Relaxed structures from a DFT study of a Si vacancy near the interface of SiO2 on Si(110)

They can include metastable forms and reference structures, such as a clean host or a free molecule. Learned potentials proposed many of the starting structures, and made any amorphous part.

A periodic cell (H12O146Si303, charge -2), relaxed in HSE06:
461
Lattice="10.8886 11.5491 0 -10.8886 11.5491 0 -0.1241 0.8352 31.0585" pbc="T T T"
Si 1.519 4.094 0.559
Si 1.516 15.648 0.557
Si -2.943 6.089 0.671
Si 2.858 6.052 0.696
Si 1.426 7.9 0.71
Si -9.391 11.865 0.653
Si 1.499 11.865 0.68
Si -2.966 13.718 0.665
Si 7.915 13.717 0.677
Si -2.947 17.641 0.657
Si 2.861 17.599 0.704
Si 1.431 19.45 0.703
Si -8.171 9.869 0.751
Si -2.836 9.935 0.83
Si 2.714 9.867 0.777
Si 8.042 9.934 0.828
Si -7.985 13.749 0.802
Si 2.898 13.752 0.818
Si -4.216 8.042 0.884
Si 6.661 8.041 0.88
Si -4.272 11.771 0.865
Si 6.607 11.77 0.877
Si -4.227 15.689 0.879
Si 6.659 15.689 0.893
Si -0.005 0.3 2.52
Si -1.399 2.205 2.476
Si 0.016 4.121 2.456
Si -1.387 6.042 2.482
Si -1.393 13.754 2.466
Si 0.014 15.674 2.455
Si -1.39 17.597 2.473
Si -0.022 7.96 2.582
Si -1.358 9.913 2.639
Si 0.003 11.852 2.557
Si -0.023 19.512 2.571
Si -1.367 21.461 2.639
Si 4.055 6.044 2.72
Si -6.905 9.886 2.733
Si 4.057 17.593 2.726
Si -5.519 7.996 2.801
Si 5.364 7.999 2.807
Si 3.973 9.887 2.765
Si -5.553 11.803 2.793
Si 5.325 11.804 2.809
Si -6.841 13.761 2.819
Si 4.035 13.762 2.843
Si -5.498 15.677 2.811
Si 5.386 15.673 2.827
Si 1.268 4.131 4.497
Si -2.718 6.04 4.491
Si -9.614 11.833 4.531
Si 8.165 13.747 4.488
Si -2.713 13.75 4.472
Si 1.263 15.683 4.501
Si -2.719 17.603 4.485
Si 2.635 6.05 4.578
Si -4.07 7.974 4.622
Si 1.274 7.966 4.566
Si 6.803 7.979 4.635
Si -8.271 9.899 4.609
Si -2.714 9.904 4.574
Si 2.61 9.903 4.649
Si 8.161 9.905 4.58
Si -4.077 11.823 4.596
Si 1.268 11.836 4.593
Si 6.795 11.824 4.619
Si -8.271 13.759 4.637
Si -4.063 15.677 4.623
Si 6.814 15.67 4.644
Si 2.634 17.596 4.579
Si 1.277 19.518 4.554
Si 2.612 13.76 4.672
Si -0.06 4.126 6.448
Si -1.402 13.746 6.435
Si -0.056 0.278 6.478
Si -1.416 2.197 6.455
Si -1.418 6.046 6.463
Si 4.038 6.053 6.478
Si -5.479 7.967 6.507
Si -0.056 7.968 6.506
Si 5.393 7.988 6.53
Si -6.842 9.9 6.487
Si -1.394 9.905 6.507
Si 4.014 9.913 6.549
Si -5.476 11.829 6.492
Si 5.394 11.83 6.52
Si -6.841 13.757 6.503
Si -5.474 15.684 6.504
Si -0.064 15.684 6.453
Si 5.401 15.664 6.532
Si -1.42 17.613 6.459
Si 4.039 17.593 6.478
Si -0.056 19.526 6.494
Si -1.411 21.452 6.519
Si -0.045 11.83 6.568
Si 4.016 13.747 6.561
Si 1.328 4.129 8.366
Si -2.792 6.035 8.392
Si 2.686 6.059 8.402
Si -4.127 7.976 8.428
Si 1.327 7.983 8.419
Si -8.19 9.9 8.417
Si -2.766 9.895 8.405
Si 8.093 9.909 8.429
Si -9.552 11.826 8.386
Si -4.118 11.827 8.404
Si 8.097 13.742 8.386
Si -8.196 13.754 8.415
Si -2.766 13.758 8.351
Si -4.123 15.68 8.414
Si 1.318 15.67 8.377
Si -2.796 17.627 8.389
Si 2.686 17.591 8.4
Si 1.337 19.524 8.398
Si 6.709 8.002 8.477
Si 2.658 9.929 8.492
Si 6.718 11.827 8.458
Si 2.656 13.729 8.486
Si 6.722 15.655 8.466
Si 1.263 11.829 8.573
Si -1.396 2.199 10.285
Si -0.04 4.131 10.284
Si -1.388 6.067 10.285
Si 4.053 6.057 10.321
Si -0.03 7.994 10.341
Si -6.824 9.901 10.34
Si -1.388 9.927 10.301
Si -10.921 11.823 10.305
Si -5.463 11.825 10.33
Si -1.393 13.724 10.253
Si -6.828 13.75 10.325
Si -5.475 15.684 10.328
Si -0.04 15.665 10.296
Si -1.387 17.6 10.28
Si 4.055 17.599 10.317
Si -0.027 19.526 10.32
Si -1.391 21.447 10.318
Si -5.473 7.97 10.352
Si 5.327 8.039 10.411
Si 5.336 11.826 10.38
Si 5.334 15.621 10.385
Si 3.897 9.961 10.503
Si 3.908 13.702 10.48
Si -0.036 11.831 10.614
Si 1.335 4.132 12.201
Si -2.749 6.051 12.2
Si 2.699 6.053 12.228
Si -2.706 9.874 12.226
Si 8.144 9.901 12.239
Si -9.552 11.816 12.228
Si -4.058 11.809 12.214
Si 6.767 11.81 12.246
Si -8.206 13.748 12.224
Si 8.126 13.739 12.202
Si -2.722 13.762 12.176
Si -4.09 15.673 12.221
Si 1.359 15.685 12.206
Si 6.781 15.677 12.235
Si -2.748 17.612 12.196
Si 2.702 17.611 12.224
Si 1.346 19.534 12.247
Si -4.095 7.988 12.265
Si 1.35 7.978 12.271
Si 6.777 7.986 12.273
Si -8.182 9.905 12.265
Si 2.451 13.602 12.405
Si 2.455 10.053 12.468
Si 0.683 11.848 13.183
Si -1.098 13.59 13.866
Si -1.148 10.038 13.98
Si -1.362 2.189 14.087
Si -0.025 4.12 14.114
Si -1.384 6.054 14.111
Si 4.103 6.06 14.122
Si -5.431 11.823 14.121
Si -6.792 13.726 14.098
Si 4.062 13.752 14.113
Si -5.453 15.658 14.128
Si -0.026 15.674 14.082
Si 5.414 15.66 14.14
Si -1.369 17.614 14.098
Si 4.106 17.628 14.118
Si -5.448 7.998 14.195
Si -0.036 7.972 14.158
Si 5.423 7.994 14.202
Si -6.821 9.91 14.202
Si 4.031 9.884 14.228
Si 5.394 11.823 14.152
Si -0.01 19.529 14.174
Si -1.384 21.437 14.163
Si -0.021 23.362 14.151
Si 1.363 11.841 15.743
Si -2.477 13.672 15.825
Si 1.483 4.103 15.927
Si -2.656 9.94 15.874
Si -3.963 15.565 15.941
Si 1.506 15.636 15.886
Si -2.812 6.047 15.963
Si 2.732 6.066 16.011
Si 8.08 9.899 16.041
Si -3.995 11.848 15.983
Si 6.788 11.85 16.041
Si -8.097 13.71 16.029
Si 8.217 13.745 16.015
Si 6.794 15.64 16.034
Si -2.787 17.592 15.954
Si 2.736 17.608 16.004
Si -4.094 8.037 16.133
Si 1.322 7.976 16.106
Si -8.197 9.897 16.146
Si -9.543 11.844 16.077
Si 2.804 13.682 16.061
Si 1.324 19.513 16.131
Si 6.721 7.967 16.176
Si 2.684 9.921 16.169
Si 0.192 4.2 17.82
Si -1.371 5.94 17.767
Si -1.41 10.002 17.839
Si 0.069 11.814 17.786
Si -1.154 13.856 17.793
Si 0.237 15.744 17.782
Si -1.343 17.467 17.759
Si -1.23 2.333 17.901
Si 4.113 5.922 17.901
Si -0.204 7.969 17.931
Si -5.351 11.786 17.918
Si -6.692 13.715 17.927
Si -5.311 15.603 17.89
Si 4.077 17.535 17.925
Si -1.457 21.512 17.934
Si 5.473 11.787 17.987
Si 4.141 13.723 18.006
Si 5.48 15.644 17.988
Si -0.199 19.508 17.968
Si -0.027 23.371 18.007
Si 5.294 7.92 18.13
Si -5.548 7.951 18.104
Si -6.851 9.988 18.111
Si 4.009 9.962 18.14
O -2.208 14.258 19.013
O -2.253 5.51 19.106
O 1.008 11.616 19.144
H -7.549 13.737 19.149
O 8.635 14.31 19.127
O -2.224 17.013 19.089
O -2.28 10.182 19.243
H 3.273 13.736 19.22
O 1.059 15.894 19.225
O 1.006 4.364 19.262
O 3.245 5.753 19.291
O 8.566 10.093 19.342
O -4.448 11.697 19.296
O 6.442 11.684 19.322
O -4.432 15.613 19.298
O 3.157 17.502 19.294
O -10.002 11.61 19.365
O 6.408 15.684 19.362
O -7.698 10.346 19.503
O 6.091 7.646 19.573
O -4.781 7.665 19.562
O 3.205 10.264 19.568
Si -2.849 15.617 19.622
Si -2.9 4.142 19.679
Si 1.965 5.32 20.154
Si 0.326 7.94 20.193
Si 1.783 10.7 20.229
Si 7.446 10.825 20.237
Si -3.395 10.861 20.181
Si 1.946 16.883 20.151
Si 0.326 19.473 20.239
Si -9.077 10.67 20.304
O 1.018 9.338 20.632
O 1.195 6.643 20.662
O 1.072 18.111 20.731
O 1.142 20.803 20.681
H -0.962 7.874 20.911
H -0.973 19.518 20.936
O -4.111 9.682 21.033
Si -4.72 8.189 21.08
Si 6.111 8.161 21.092
O 6.684 9.672 21.08
O -2.587 4.13 21.243
O -2.528 15.585 21.19
O -2.779 11.901 21.26
O 8.088 11.861 21.302
O 2.513 16.066 21.418
O 2.446 4.518 21.465
O 1.863 11.524 21.617
O -8.943 11.447 21.712
O 4.633 8.2 21.77
O -6.19 8.259 21.776
O -3.869 7.207 22.074
O -3.924 18.728 22.079
O -7.851 13.647 22.347
O 3.055 13.647 22.334
O -5.977 15.493 22.319
O 4.943 15.492 22.336
Si -7.572 15.228 22.501
Si 3.344 15.226 22.484
Si -2.164 16.115 22.648
Si -2.166 4.578 22.709
Si -3.192 12.367 22.748
O -1.718 17.678 22.736
O -1.691 6.131 22.811
Si 7.689 12.347 22.787
O -4.308 13.528 22.76
O 6.601 13.531 22.791
Si -8.837 12.508 22.919
Si 2.033 12.52 22.869
O -0.946 3.68 23.241
O -0.942 15.262 23.247
Si -2.767 7.253 23.276
Si -4.829 14.94 23.327
Si -2.793 18.78 23.251
O 0.673 1.645 23.427
Si -6.393 8.346 23.377
Si 4.444 8.313 23.369
O 0.677 13.226 23.411
Si 6.073 14.938 23.363
O -2.479 20.373 23.429
O -2.43 8.84 23.453
O -3.856 11.131 23.515
O -3.547 15.914 23.489
O -3.535 4.358 23.569
O 7.003 11.125 23.557
O -1.887 12.827 23.557
O 9.006 12.789 23.586
O -7.618 9.308 23.748
O 3.204 9.259 23.73
Si -0.705 2.259 23.973
O 2.927 4.036 24.043
O 4.095 6.851 23.992
O -5.018 8.892 24.048
O 5.816 8.886 24.027
Si -0.702 13.831 23.961
O 2.929 15.591 24.019
O 4.115 18.431 23.98
Si -3.619 9.701 24.179
Si 7.224 9.672 24.176
O 2.652 11.744 24.155
O -8.214 11.778 24.229
H 0.46 20.686 24.517
H 0.39 9.157 24.58
O 0.789 10.026 24.605
O 0.832 21.563 24.603
Si 2.384 10.248 24.71
Si -8.467 10.262 24.738
O -3.044 6.832 24.84
O -5.545 14.822 24.788
O 5.329 14.808 24.807
O -3.038 18.354 24.817
Si -6.99 15.336 25.32
Si 3.881 15.337 25.311
Si 3.599 6.687 25.527
Si 3.601 18.247 25.509
O -0.791 2.521 25.58
O -0.785 14.071 25.572
O 1.998 18.511 25.629
O 1.997 6.944 25.655
O 7.602 9.89 25.732
O -3.247 9.954 25.729
O -0.602 7.141 25.948
O -0.602 18.684 25.935
O -1.828 4.871 26.148
O 4.003 5.22 26.075
Si -2.083 6.466 26.093
O -1.827 16.415 26.142
O 3.989 16.776 26.054
Si -2.083 18.008 26.08
O 2.892 10.029 26.242
H 6.71 12.235 26.246
O -7.98 10.03 26.271
H -4.223 12.259 26.259
O -7.614 14.223 26.297
O 3.243 14.233 26.289
O -6.524 7.825 26.363
O 4.361 7.833 26.358
Si 0.807 7.032 26.743
Si 0.81 18.583 26.724
Si -1.428 3.429 26.759
Si -4.089 10.892 26.761
Si 6.795 10.868 26.755
Si -1.421 14.977 26.754
O 5.328 10.263 26.948
Si 4.082 9.274 27.041
O -5.532 10.234 26.955
Si -6.79 9.262 27.055
O -2.767 7.029 27.443
O -2.776 18.574 27.424
O -2.744 14.346 27.452
O 8.138 14.347 27.46
O -9.497 12.847 27.604
O 1.393 12.852 27.624
O 0.887 5.765 27.71
O 1.015 8.306 27.698
Si -8.222 13.826 27.728
Si 2.665 13.835 27.733
O 0.903 17.313 27.687
O 1.013 19.854 27.685
O -0.391 3.582 27.994
O -0.385 15.139 27.989
O -3.373 10.893 28.206
O 7.51 10.859 28.201
O -0.996 12.029 28.398
O 9.886 12.015 28.385
O 2.192 3.629 28.485
O -1.186 9.433 28.531
O 2.198 15.186 28.494
O -1.187 20.97 28.538
Si 0.81 4.453 28.62
O -7.012 8.893 28.617
O 3.867 8.904 28.606
O -7.125 13.043 28.623
O 3.772 13.057 28.62
Si 0.816 16.012 28.614
O -3.501 4.955 28.743
O -3.517 16.505 28.728
Si -3.479 6.551 28.808
Si -10.325 12.111 28.777
Si 0.568 12.117 28.798
Si -3.431 14.911 28.809
Si 7.46 14.91 28.822
Si -3.489 18.102 28.792
O -4.991 7.128 28.883
Si 0.375 9.181 28.878
O 1.136 10.607 28.945
Si -1.945 10.813 28.905
Si 8.938 10.8 28.903
O -4.952 14.396 28.893
O 5.937 14.408 28.913
O -4.999 18.687 28.87
Si 0.377 20.723 28.871
O 1.134 22.153 28.934
Si -6.135 7.993 29.644
Si 4.744 7.999 29.632
Si -6.085 13.611 29.719
Si 4.801 13.617 29.73
O -2.614 6.99 30.117
O -2.586 14.484 30.132
O 8.303 14.476 30.146
O -2.624 18.541 30.102
O 0.575 4.837 30.17
O -10.193 12.862 30.204
O 0.695 12.859 30.23
O 0.579 16.404 30.163
O 0.491 8.511 30.338
O 0.504 20.051 30.329
O 3.732 7.019 30.432
O 3.742 18.564 30.446
O -2.078 10.883 30.503
O 8.801 10.887 30.501
O -5.369 12.448 30.577
O 5.514 12.451 30.586
O -5.376 8.989 30.658
O 5.5 8.989 30.656
H -7.357 10.707 30.665
H 3.538 10.708 30.699
O -6.905 14.576 30.721
O 3.978 14.574 30.737
H -5.308 16.572 30.804
H 5.575 16.575 30.82
